Relaxed structures: P4/nmm BiOCl(001) on R-3m Ca2AsI(10-14)

5 cells of BiOCl(001) on 2 of Ca2AsI(10-14), with [2-10] along [1-210]; the film is strained by +2.9% and +0.4% in the plane and −2.1% along its normal. The learned potential PET-MAD placed the film on the substrate, for up to three pairs of terminations. DFT then relaxed up to 6 Å on each side of the interface, with the rest of the substrate held and the rest of the film rigid, and the same atoms of each slab alone.

The interface (12 As, 30 Bi, 24 Ca, 30 Cl, 12 I and 30 O atoms), relaxed in r2SCAN+rVV10:
138
Lattice="8.7439 0 0 0 8.961 0 0 0 51.84" pbc="T T F"
I 2.186 2.826 6.758
I 6.558 2.826 6.758
Ca 4.368 5.431 6.794
Ca 8.74 5.431 6.794
As 2.182 7.234 6.823
As 6.554 7.234 6.823
Ca 4.366 0.179 7.07
Ca 8.738 0.179 7.07
Ca 2.181 7.485 9.733
Ca 6.553 7.485 9.733
As 4.37 0.432 9.954
As 8.742 0.432 9.954
I 0 4.909 9.999
I 4.372 4.909 9.999
Ca 2.186 2.34 10.154
Ca 6.558 2.34 10.154
Ca 0 0.659 12.841
Ca 4.372 0.659 12.841
As 2.186 2.562 13.071
As 6.558 2.562 13.071
I 2.186 7.042 13.071
I 6.558 7.042 13.071
Ca 0 4.465 13.3
Ca 4.372 4.465 13.3
Ca 2.186 2.792 15.969
Ca 6.558 2.792 15.969
I 0 0.214 16.199
I 4.372 0.214 16.199
As 0 4.695 16.199
As 4.372 4.695 16.199
Ca 2.186 6.598 16.429
Ca 6.558 6.598 16.429
Ca 0 4.903 19.105
Ca 4.375 4.901 19.105
I 2.183 2.305 19.317
I 6.558 2.306 19.297
As 2.188 6.823 19.318
As 6.568 6.819 19.34
Ca 0.008 8.738 19.579
Ca 4.388 8.716 19.576
Ca 2.199 6.994 22.184
I 4.305 4.285 22.331
I 8.66 4.433 22.338
Ca 6.614 7.004 22.272
As 0.032 0.001 22.52
As 4.416 8.861 22.511
Ca 6.551 1.79 22.631
Ca 2.214 1.75 22.801
Cl 6.241 1.966 25.47
Cl 1.111 3.464 25.513
Cl 7.814 7.056 25.518
Cl 2.623 0.138 25.59
Cl 4.457 5.484 25.649
Bi 0.114 0.933 26.853
Bi 7.055 4.55 26.934
Bi 5.32 8.075 26.87
Bi 3.571 2.729 26.958
Bi 1.826 6.306 26.968
O 7.063 0.027 28.102
O 4.46 0.942 28.123
O 1.827 1.829 28.148
O 7.961 2.722 28.114
O 2.691 4.524 28.147
O 0.081 5.408 28.146
O 6.188 6.317 28.138
O 3.561 7.218 28.137
O 0.942 8.093 28.113
O 5.336 3.636 28.169
Bi 6.221 1.813 29.343
Bi 2.716 0.045 29.36
Bi 0.924 3.608 29.378
Bi 4.452 5.408 29.389
Bi 7.936 7.24 29.356
Cl 0.076 0.936 30.666
Cl 3.574 2.728 30.666
Cl 7.071 4.52 30.666
Cl 1.825 6.312 30.666
Cl 5.322 8.104 30.666
Cl 2.699 0.042 32.789
Cl 6.197 1.834 32.789
Cl 0.95 3.626 32.789
Cl 4.448 5.418 32.789
Cl 7.945 7.21 32.789
Bi 0.074 0.939 34.095
Bi 3.571 2.731 34.095
Bi 7.069 4.523 34.095
Bi 1.823 6.315 34.095
Bi 5.32 8.108 34.095
O 7.069 0.04 35.333
O 4.446 0.938 35.323
O 1.823 1.833 35.333
O 7.944 2.73 35.323
O 5.32 3.625 35.333
O 2.697 4.522 35.323
O 0.074 5.417 35.333
O 6.195 6.314 35.323
O 3.572 7.209 35.333
O 0.949 8.106 35.323
Bi 2.7 0.043 36.56
Bi 6.198 1.835 36.56
Bi 0.952 3.628 36.56
Bi 4.449 5.42 36.56
Bi 7.947 7.212 36.56
Cl 0.076 0.936 37.866
Cl 3.574 2.728 37.866
Cl 7.071 4.52 37.866
Cl 1.825 6.312 37.866
Cl 5.322 8.104 37.866
Cl 2.699 0.042 39.99
Cl 6.197 1.834 39.99
Cl 0.95 3.626 39.99
Cl 4.448 5.418 39.99
Cl 7.945 7.21 39.99
Bi 0.065 0.945 41.301
Bi 3.563 2.737 41.301
Bi 7.06 4.53 41.301
Bi 1.814 6.322 41.301
Bi 5.311 8.114 41.301
O 7.062 0.043 42.53
O 4.44 0.94 42.519
O 1.815 1.835 42.53
O 7.938 2.732 42.519
O 5.313 3.627 42.53
O 2.692 4.525 42.519
O 0.066 5.419 42.53
O 6.189 6.317 42.519
O 3.564 7.211 42.53
O 0.943 8.109 42.519
Bi 2.691 0.045 43.75
Bi 6.188 1.837 43.75
Bi 0.942 3.63 43.75
Bi 4.44 5.422 43.75
Bi 7.937 7.214 43.75
Cl 0.066 0.941 45.1
Cl 3.563 2.733 45.1
Cl 7.061 4.526 45.1
Cl 1.814 6.318 45.1
Cl 5.312 8.11 45.1

The strained slab of P4/nmm BiOCl(001) alone (30 Bi, 30 Cl and 30 O atoms), relaxed in r2SCAN+rVV10:
90
Lattice="8.7439 0 0 0 8.961 0 0 0 33.6" pbc="T T F"
Cl 2.699 0.034 7.03
Cl 6.196 1.826 7.03
Cl 0.95 3.618 7.03
Cl 4.447 5.41 7.03
Cl 7.945 7.202 7.03
Bi 0.073 0.935 8.376
Bi 3.571 2.727 8.376
Bi 7.069 4.52 8.376
Bi 1.822 6.312 8.376
Bi 5.32 8.104 8.376
O 7.069 0.037 9.607
O 4.446 0.933 9.595
O 1.823 1.829 9.607
O 7.943 2.725 9.595
O 5.321 3.621 9.607
O 2.697 4.517 9.595
O 0.074 5.413 9.607
O 6.195 6.309 9.595
O 3.572 7.205 9.607
O 0.948 8.101 9.595
Bi 2.695 0.043 10.824
Bi 6.193 1.835 10.824
Bi 0.946 3.627 10.824
Bi 4.444 5.419 10.824
Bi 7.941 7.211 10.824
Cl 0.079 0.928 12.135
Cl 3.576 2.721 12.135
Cl 7.074 4.513 12.135
Cl 1.827 6.305 12.135
Cl 5.325 8.097 12.135
Cl 2.702 0.034 14.259
Cl 6.199 1.827 14.259
Cl 0.953 3.619 14.259
Cl 4.45 5.411 14.259
Cl 7.948 7.203 14.259
Bi 0.076 0.932 15.565
Bi 3.574 2.724 15.565
Bi 7.071 4.516 15.565
Bi 1.825 6.308 15.565
Bi 5.323 8.101 15.565
O 7.072 0.033 16.803
O 4.449 0.93 16.792
O 1.825 1.825 16.803
O 7.946 2.723 16.792
O 5.323 3.618 16.803
O 2.7 4.515 16.792
O 0.076 5.41 16.803
O 6.197 6.307 16.792
O 3.574 7.202 16.803
O 0.951 8.099 16.792
Bi 2.703 0.036 18.029
Bi 6.2 1.828 18.029
Bi 0.954 3.62 18.029
Bi 4.452 5.413 18.029
Bi 7.949 7.205 18.029
Cl 0.079 0.928 19.336
Cl 3.576 2.721 19.336
Cl 7.074 4.513 19.336
Cl 1.827 6.305 19.336
Cl 5.325 8.097 19.336
Cl 2.702 0.034 21.459
Cl 6.199 1.827 21.459
Cl 0.953 3.619 21.459
Cl 4.45 5.411 21.459
Cl 7.948 7.203 21.459
Bi 0.068 0.938 22.771
Bi 3.565 2.73 22.771
Bi 7.063 4.522 22.771
Bi 1.816 6.315 22.771
Bi 5.314 8.107 22.771
O 7.064 0.035 24
O 4.443 0.933 23.988
O 1.818 1.828 24
O 7.94 2.725 23.988
O 5.315 3.62 24
O 2.694 4.518 23.988
O 0.069 5.412 24
O 6.192 6.31 23.988
O 3.567 7.204 24
O 0.945 8.102 23.988
Bi 2.693 0.038 25.22
Bi 6.191 1.83 25.22
Bi 0.945 3.622 25.22
Bi 4.442 5.415 25.22
Bi 7.94 7.207 25.22
Cl 0.068 0.934 26.57
Cl 3.566 2.726 26.57
Cl 7.063 4.519 26.57
Cl 1.817 6.311 26.57
Cl 5.314 8.103 26.57
